Relaxed structures: monolayer WSSe (S side down) on Al(110)

The learned potential PET-MAD placed the sheet on the contact. DFT then relaxed the sheet and the contact's outer planes.

The sheet on a slab of the contact (Al24S5Se5W5), relaxed in r2SCAN+rVV10:
39
Lattice="0 5.5997 0 -8.0825 -2.7999 0 0 0 26.6587" pbc="T T F"
Al -6.062 -1.4 7.083
Al -6.062 1.4 7.083
Al -2.021 1.4 7.083
Al -2.021 4.2 7.083
Al -4.041 0 8.319
Al 0 0 8.319
Al -4.041 2.8 8.319
Al 0 2.8 8.319
Al -6.062 -1.4 9.819
Al -6.062 1.4 9.819
Al -2.021 1.4 9.819
Al -2.021 4.2 9.819
Al -4.041 0 11.122
Al 0 0 11.122
Al -4.041 2.8 11.122
Al 0 2.8 11.122
Al -6.063 -1.394 12.654
Al -6.062 1.405 12.652
Al -2.018 1.406 12.654
Al -2.023 4.204 12.652
Al -8.081 0.007 13.873
Al -4.009 0.009 13.879
Al -0.002 0.009 13.887
Al -4.075 2.807 13.88
S -6.501 0.039 16.383
S -3.274 0.033 16.402
S -0.017 0.034 16.422
S -4.843 2.833 16.401
S -1.617 2.839 16.382
W -6.468 -1.806 17.939
W -4.888 0.97 17.943
W -1.647 0.997 17.939
W -3.23 3.765 17.944
W -0.018 3.752 17.948
Se -3.255 0.043 19.639
Se -0.017 0.048 19.629
Se -4.861 2.842 19.643
Se -6.485 0.037 19.661
Se -1.631 2.837 19.663

The sheet on a slab of the contact (Al28S5Se5W5), relaxed in r2SCAN+rVV10:
43
Lattice="0 5.5997 0 -8.0825 -2.7999 0 0 0 28.0889" pbc="T T F"
Al -4.041 0 6.967
Al 0 0 6.967
Al -4.041 2.8 6.967
Al 0 2.8 6.967
Al -6.062 -1.4 8.274
Al -6.062 1.4 8.274
Al -2.021 1.4 8.274
Al -2.021 4.2 8.274
Al -4.041 0 9.742
Al 0 0 9.742
Al -4.041 2.8 9.742
Al 0 2.8 9.742
Al -6.062 -1.4 11.155
Al -6.062 1.4 11.155
Al -2.021 1.4 11.155
Al -2.021 4.2 11.155
Al -4.041 0 12.566
Al 0 0 12.566
Al -4.041 2.8 12.566
Al 0 2.8 12.566
Al -6.059 -1.395 14.073
Al -6.056 1.408 14.071
Al -2.022 1.405 14.076
Al -2.026 4.209 14.069
Al -8.079 0.012 15.333
Al -4.004 0.011 15.361
Al -0.001 0.013 15.357
Al -4.077 2.815 15.361
S -3.275 0.05 17.892
S -0.015 0.05 17.9
S -6.5 0.055 17.887
S -4.838 2.849 17.892
S -1.615 2.855 17.888
W -6.473 -1.806 19.432
W -4.875 0.989 19.441
W -1.639 0.993 19.432
W -3.238 3.791 19.441
W -0.015 3.789 19.446
Se -6.485 0.052 21.149
Se -3.254 0.06 21.142
Se -0.015 0.067 21.136
Se -4.859 2.86 21.142
Se -1.629 2.852 21.149
